Relaxed structures: Ba0.5Pb0.5SnO3/Ca0.5Pb0.5SnO3 on Ba0.5Ca0.5SnO3(001)

Each layer is strained to the substrate's lattice, and an alloy is one ordered cell. In a superlattice, the layers' middles were held while the interfaces relaxed.

Bulk Ba0.5Pb0.5SnO3, strained in its (001) plane, started from a⁻a⁻c⁺ tilts (Ba0.5Pb0.5SnO3), relaxed in r2SCAN:
{"group": "Cmcm", "cell": {"a": 8.085, "b": 8.085, "c": 8.346}, "sites": [["Ba", "4c", 0, 0.0073, 0.75], ["O", "8e", 0.2231, 0, 0], ["O", "8f", 0, 0.2778, 0.5174], ["O", "8g", 0.2238, 0.2599, 0.25], ["Pb", "4c", 0, 0.4774, 0.25], ["Sn", "8d", 0.25, 0.25, 0]]}

Bulk Ca0.5Pb0.5SnO3, strained in its (001) plane, started from a⁻a⁻c⁺ tilts (Ca0.5Pb0.5SnO3), relaxed in r2SCAN:
{"group": "P2_1/m", "cell": {"a": 5.717, "b": 7.983, "c": 5.717, "beta": 90.0}, "sites": [["Ca", "2e", 0.49, 0.25, 0.04], ["O", "2e", 0.0963, 0.75, 0.0029], ["O", "2e", 0.4254, 0.75, 0.5392], ["O", "4f", 0.2203, 0.0448, 0.2785], ["O", "4f", 0.2936, 0.0488, 0.7918], ["Pb", "2e", 0.0123, 0.25, 0.5218], ["Sn", "2a", 0, 0, 0], ["Sn", "2d", 0.5, 0, 0.5]]}

Bulk Ca0.5Pb0.5SnO3, strained in its (001) plane, started from a⁻a⁻c⁻ tilts (Ca0.5Pb0.5SnO3), relaxed in r2SCAN:
{"group": "P2/c", "cell": {"a": 5.717, "b": 5.717, "c": 7.98, "beta": 90.0}, "sites": [["Ca", "2e", 0, 0.4846, 0.25], ["O", "2e", 0, 0.1015, 0.75], ["O", "2f", 0.5, 0.4226, 0.75], ["O", "4g", 0.2425, 0.2572, 0.0527], ["O", "4g", 0.2426, 0.257, 0.4473], ["Pb", "2f", 0.5, 0.0219, 0.25], ["Sn", "2a", 0, 0, 0], ["Sn", "2b", 0.5, 0.5, 0]]}

A superlattice of the two layers (5 Ba, 7 Ca, 72 O, 12 Pb and 24 Sn atoms), relaxed in r2SCAN:
120
Lattice="5.717 0 0 0 5.717 0 0 -0.0788 48.8944" pbc="T T T"
Sn 5.701 0.007 -0.001
Sn 2.883 2.889 0.014
O 4.074 1.231 0.164
O 4.532 4.066 0.294
O 0.16 0.099 2.086
Pb 0.037 2.75 2.142
O 2.577 2.853 2.082
Ba 2.864 5.696 2.09
O 4.427 1.565 4.085
O 4.132 4.413 4.084
Sn 2.834 2.841 4.173
Sn 5.715 5.7 4.169
O 1.581 1.25 4.278
O 1.244 4.096 4.264
O 3.052 2.866 6.259
Pb 5.608 2.962 6.272
O 5.62 5.555 6.261
Ba 2.846 5.706 6.254
O 1.228 1.603 8.287
Sn 2.858 2.83 8.345
O 1.617 4.445 8.301
Sn 0 5.688 8.345
O 4.1 1.215 8.389
O 4.489 4.057 8.403
Pb 0.114 2.823 10.431
O 2.672 2.823 10.431
O 0.072 5.681 10.431
Ba 2.873 5.681 10.431
O 4.489 1.589 12.46
Sn 2.858 2.816 12.518
O 4.1 4.43 12.474
Sn 0 5.674 12.518
O 1.617 1.201 12.562
O 1.228 4.042 12.576
O 3.045 2.808 14.604
Pb 5.603 2.808 14.604
Ba 2.844 5.667 14.604
O 5.645 5.667 14.604
O 1.243 1.554 16.641
O 1.605 4.405 16.63
Sn 2.853 2.801 16.698
O 4.473 4.037 16.736
Sn 5.715 5.663 16.695
O 4.106 1.192 16.762
Pb 0.099 2.905 18.75
O 2.642 2.826 18.797
O 0.082 5.493 18.797
Ba 2.861 5.673 18.81
O 4.534 1.61 20.616
Sn 2.868 2.79 20.885
O 3.982 4.501 20.942
Sn 5.696 5.648 20.89
O 1.186 3.98 20.972
O 1.676 1.093 21.076
Ca 2.943 0.07 22.914
O 5.335 0.11 22.919
O 3.187 2.521 22.912
Pb 5.679 2.703 22.865
O 1.76 4.504 24.53
O 1.203 1.589 24.699
Sn 2.853 2.775 24.918
Sn 0.051 5.618 24.926
O 4.534 3.983 25.138
O 4.027 1.067 25.265
Pb 5.677 2.642 26.898
O 2.465 3.029 26.918
Ca 2.915 5.427 26.922
O 0.539 5.62 26.93
O 4.035 1.109 28.533
O 4.458 4.051 28.57
Sn 2.87 2.787 28.925
Sn 5.714 5.636 28.931
O 1.259 1.518 29.259
O 1.678 4.447 29.322
Ca 2.802 0.15 30.927
O 3.282 2.554 30.926
Pb 0.077 2.904 30.921
O 5.171 5.624 30.928
O 1.679 4.448 32.538
O 1.259 1.513 32.57
Sn 2.858 2.78 32.928
Sn 0 5.638 32.928
O 4.038 1.111 33.317
O 4.458 4.046 33.286
Pb 5.647 2.655 34.924
O 2.432 3.004 34.924
Ca 2.916 5.409 34.924
O 0.551 5.655 34.924
O 4.038 1.111 36.53
O 4.458 4.046 36.562
Sn 2.858 2.78 36.92
Sn 0 5.638 36.92
O 1.259 1.513 37.277
O 1.679 4.448 37.309
Ca 2.801 0.15 38.915
O 3.285 2.556 38.915
Pb 0.07 2.905 38.915
O 5.166 5.622 38.915
O 1.261 1.514 40.55
O 1.677 4.447 40.515
Sn 2.859 2.782 40.909
Sn 0.001 5.64 40.908
O 4.039 1.114 41.306
O 4.458 4.049 41.269
O 0.555 -0.061 42.899
Pb 5.647 2.659 42.909
O 2.435 3.009 42.904
Ca 2.923 5.415 42.921
O 4.037 1.108 44.549
O 4.478 4.039 44.552
Sn 2.849 2.793 44.898
Sn 0.022 5.641 44.893
O 1.259 1.525 45.259
O 1.708 4.479 45.279
Ca 2.843 0.177 46.893
O 3.247 2.61 46.893
Pb 0.022 2.907 46.943
O 5.22 5.577 46.887
O 1.694 4.479 48.614
O 1.256 1.539 48.692
